Relaxed structures: P-4m2 InGaSb2(100) [zincblende (110)] on F-43m GaAs(110)

3 cells of InGaSb2(100) on 4 of GaAs(110), with [011] along [1-10]; the film is strained by +3.8% and +2.1% in the plane and −1.6% along its normal. The learned potential PET-MAD placed the film on the substrate, for up to three pairs of terminations. DFT then relaxed up to 6 Å on each side of the interface, with the rest of the substrate held and the rest of the film rigid, and the same atoms of each slab alone.

The strained slab of P-4m2 InGaSb2(100) [zincblende (110)] alone (15 Ga, 15 In and 30 Sb atoms), relaxed in r2SCAN+rVV10:
60
Lattice="7.9899 0 0 0 11.2994 0 0 0 33.6" pbc="T T F"
Sb 4.368 1.834 6.743
Sb 1.705 5.601 6.744
Sb 7.031 9.367 6.744
Ga 6.644 0.619 7.58
Ga 3.981 4.385 7.58
Ga 1.317 8.152 7.58
In 3.046 0.896 9.093
In 0.382 4.663 9.093
In 5.709 8.43 9.093
Sb 0.336 1.806 9.257
Sb 5.662 5.573 9.257
Sb 2.999 9.339 9.257
Ga 7.004 0.88 11.415
Sb 4.452 1.902 11.359
Ga 4.341 4.646 11.415
Sb 1.789 5.668 11.359
Ga 1.678 8.412 11.415
Sb 7.115 9.435 11.36
In 3.008 0.886 13.581
Sb 0.297 1.791 13.576
In 0.344 4.653 13.581
Sb 5.623 5.558 13.576
In 5.671 8.419 13.581
Sb 2.96 9.324 13.576
Ga 7.013 0.89 15.764
Sb 4.473 1.92 15.768
Ga 4.349 4.657 15.764
Sb 1.81 5.686 15.768
Ga 1.686 8.423 15.764
Sb 7.136 9.452 15.768
In 3.008 0.886 17.956
Sb 0.297 1.791 17.951
In 0.344 4.653 17.956
Sb 5.623 5.558 17.951
In 5.671 8.419 17.956
Sb 2.96 9.324 17.951
Ga 7.013 0.89 20.139
Sb 4.473 1.92 20.143
Ga 4.349 4.657 20.139
Sb 1.81 5.686 20.143
Ga 1.686 8.423 20.139
Sb 7.136 9.452 20.143
In 3.008 0.886 22.331
Sb 0.297 1.791 22.326
In 0.344 4.653 22.331
Sb 5.623 5.558 22.326
In 5.671 8.419 22.331
Sb 2.96 9.324 22.326
Sb 4.515 1.949 24.515
Sb 1.852 5.715 24.515
Sb 7.179 9.482 24.515
Ga 7.041 0.908 24.553
Ga 4.377 4.675 24.553
Ga 1.714 8.441 24.553
In 2.634 0.625 26.115
In 7.961 4.391 26.115
In 5.297 8.158 26.115
Sb 0.146 1.689 26.859
Sb 5.473 5.456 26.859
Sb 2.809 9.222 26.859

The interface (48 As, 63 Ga, 15 In and 30 Sb atoms), relaxed in r2SCAN+rVV10:
156
Lattice="7.9899 0 0 0 11.2994 0 0 0 57.6" pbc="T T F"
As 3.987 1.229 6.59
As 7.982 1.229 6.59
As 3.987 6.878 6.59
As 7.982 6.878 6.59
Ga 1.99 2.421 7.26
Ga 5.985 2.421 7.26
Ga 1.99 8.071 7.26
Ga 5.985 8.071 7.26
Ga 3.994 0.015 8.744
Ga 7.989 0.015 8.744
Ga 3.994 5.665 8.744
Ga 7.989 5.665 8.744
As 1.995 4.246 8.844
As 5.99 4.246 8.844
As 1.995 9.896 8.844
As 5.99 9.896 8.844
As 3.994 1.387 10.81
As 7.989 1.387 10.81
Ga 1.997 2.811 10.841
Ga 5.992 2.811 10.841
As 3.994 7.037 10.81
As 7.989 7.037 10.81
Ga 1.997 8.46 10.841
Ga 5.992 8.46 10.841
Ga 0 0 12.823
Ga 3.995 0 12.823
As 1.998 4.237 12.823
As 5.992 4.237 12.823
Ga 0 5.65 12.823
Ga 3.995 5.65 12.823
As 1.998 9.887 12.823
As 5.992 9.887 12.823
As 0 1.412 14.821
As 3.995 1.412 14.821
Ga 1.998 2.825 14.821
Ga 5.992 2.825 14.821
As 0 7.062 14.821
As 3.995 7.062 14.821
Ga 1.998 8.475 14.821
Ga 5.992 8.475 14.821
Ga 0 0 16.818
Ga 3.995 0 16.818
As 1.998 4.237 16.818
As 5.992 4.237 16.818
Ga 0 5.65 16.818
Ga 3.995 5.65 16.818
As 1.998 9.887 16.818
As 5.992 9.887 16.818
As 0 1.412 18.815
As 3.995 1.412 18.815
Ga 1.998 2.825 18.815
Ga 5.992 2.825 18.815
As 0 7.062 18.815
As 3.995 7.062 18.815
Ga 1.998 8.475 18.815
Ga 5.992 8.475 18.815
Ga 0 0 20.813
Ga 3.995 0 20.813
As 1.998 4.237 20.813
As 5.992 4.237 20.813
Ga 0 5.65 20.813
Ga 3.995 5.65 20.813
As 1.998 9.887 20.813
As 5.992 9.887 20.813
As 0 1.412 22.81
As 3.995 1.412 22.81
Ga 1.998 2.825 22.81
Ga 5.992 2.825 22.81
As 0 7.062 22.81
As 3.995 7.062 22.81
Ga 1.998 8.475 22.81
Ga 5.992 8.475 22.81
Ga 3.99 0.013 24.779
As 1.995 4.242 24.816
As 6.017 4.176 24.849
Ga 4.037 5.6 24.8
Ga 7.97 5.631 24.781
As 1.995 9.908 24.761
As 5.981 9.901 24.823
Ga 7.98 0.026 24.851
Ga 2.075 8.359 26.624
As 7.979 7.108 26.704
As 3.958 1.509 26.758
As 4.056 6.982 26.799
As 0.031 1.367 26.938
Ga 6.032 2.774 26.9
Ga 1.924 2.903 26.87
Ga 5.979 8.513 26.85
Ga 4.039 10.907 28.172
As 2.087 9.581 28.678
As 5.941 4.311 28.835
Ga 7.909 5.85 28.761
Ga 0.143 11.061 28.839
As 1.889 4.344 28.863
Ga 3.901 5.745 28.94
As 6.018 9.785 28.997
In 7.089 6.887 31.026
In 1.312 3.094 31.131
In 3.632 9.957 31.103
Sb 4.229 7.208 31.201
Sb 1.205 0.296 31.265
Sb 6.617 3.958 31.395
Sb 5.352 0.017 33.085
Ga 5.213 2.723 33.285
Sb 0.336 7.806 33.33
Sb 2.785 3.908 33.354
Ga 2.815 6.596 33.368
Ga 7.943 10.522 33.359
Sb 6.577 3.748 35.399
In 6.738 6.635 35.392
In 4.02 10.414 35.416
Sb 1.292 0.022 35.503
In 1.295 2.854 35.491
Sb 4.033 7.559 35.511
Sb 5.47 0.126 37.641
Ga 5.347 2.863 37.636
Sb 2.807 3.892 37.641
Ga 2.683 6.629 37.636
Sb 0.144 7.658 37.641
Ga 0.02 10.396 37.636
In 1.342 2.859 39.829
Sb 6.621 3.764 39.824
In 6.668 6.625 39.829
Sb 3.958 7.53 39.824
In 4.005 10.391 39.829
Sb 1.294 11.296 39.824
Sb 5.47 0.126 42.016
Ga 5.347 2.863 42.011
Sb 2.807 3.892 42.016
Ga 2.683 6.629 42.011
Sb 0.144 7.658 42.016
Ga 0.02 10.396 42.011
In 1.342 2.859 44.204
Sb 6.621 3.764 44.199
In 6.668 6.625 44.204
Sb 3.958 7.53 44.199
In 4.005 10.391 44.204
Sb 1.294 11.296 44.199
Sb 5.47 0.126 46.391
Ga 5.347 2.863 46.386
Sb 2.807 3.892 46.391
Ga 2.683 6.629 46.386
Sb 0.144 7.658 46.391
Ga 0.02 10.396 46.386
Sb 1.347 0.032 48.524
Sb 6.674 3.799 48.524
Sb 4.011 7.565 48.524
In 1.395 2.889 48.669
In 6.721 6.656 48.669
In 4.058 10.422 48.669
Ga 4.987 2.618 50.182
Ga 2.324 6.385 50.182
Ga 7.65 10.151 50.182
Sb 5.375 0.063 51.019
Sb 2.712 3.83 51.019
Sb 0.049 7.596 51.019

The strained slab of P-4m2 InGaSb2(100) [zincblende (110)] alone (15 Ga, 15 In and 30 Sb atoms), relaxed in r2SCAN+rVV10:
60
Lattice="7.9899 0 0 0 11.2994 0 0 0 33.6" pbc="T T F"
Sb 6.473 3.655 6.762
Sb 3.81 7.421 6.762
Sb 1.147 11.188 6.762
In 0.992 2.604 7.475
In 6.319 6.371 7.475
In 3.656 10.137 7.475
Sb 5.518 0.156 9.084
Ga 5.393 2.892 9.071
Sb 2.855 3.923 9.083
Ga 2.729 6.658 9.071
Sb 0.191 7.689 9.084
Ga 0.066 10.425 9.071
Sb 1.29 0.001 11.292
In 1.356 2.871 11.276
Sb 6.616 3.768 11.292
In 6.682 6.637 11.276
Sb 3.953 7.534 11.293
In 4.019 10.404 11.276
Sb 5.47 0.136 13.475
Ga 5.346 2.873 13.471
Sb 2.806 3.902 13.475
Ga 2.683 6.639 13.471
Sb 0.143 7.668 13.475
Ga 0.019 10.406 13.471
Sb 1.293 0.007 15.659
In 1.341 2.869 15.664
Sb 6.62 3.774 15.659
In 6.667 6.635 15.664
Sb 3.957 7.54 15.659
In 4.004 10.402 15.664
Ga 5.346 2.873 17.846
Ga 2.683 6.639 17.846
Ga 0.019 10.406 17.846
Sb 5.47 0.136 17.85
Sb 2.806 3.902 17.85
Sb 0.143 7.668 17.85
Sb 1.293 0.007 20.034
In 1.341 2.869 20.038
Sb 6.62 3.774 20.034
In 6.667 6.635 20.038
Sb 3.957 7.54 20.034
In 4.004 10.402 20.038
Sb 5.47 0.136 22.226
Ga 5.346 2.873 22.221
Sb 2.806 3.902 22.226
Ga 2.683 6.639 22.221
Sb 0.143 7.668 22.226
Ga 0.019 10.406 22.221
Sb 1.346 0.042 24.359
Sb 6.673 3.809 24.359
Sb 4.01 7.575 24.359
In 1.394 2.9 24.503
In 6.72 6.666 24.503
In 4.057 10.432 24.503
Ga 4.986 2.628 26.016
Ga 2.323 6.395 26.016
Ga 7.649 10.161 26.016
Sb 5.374 0.073 26.854
Sb 2.711 3.84 26.854
Sb 0.048 7.606 26.854
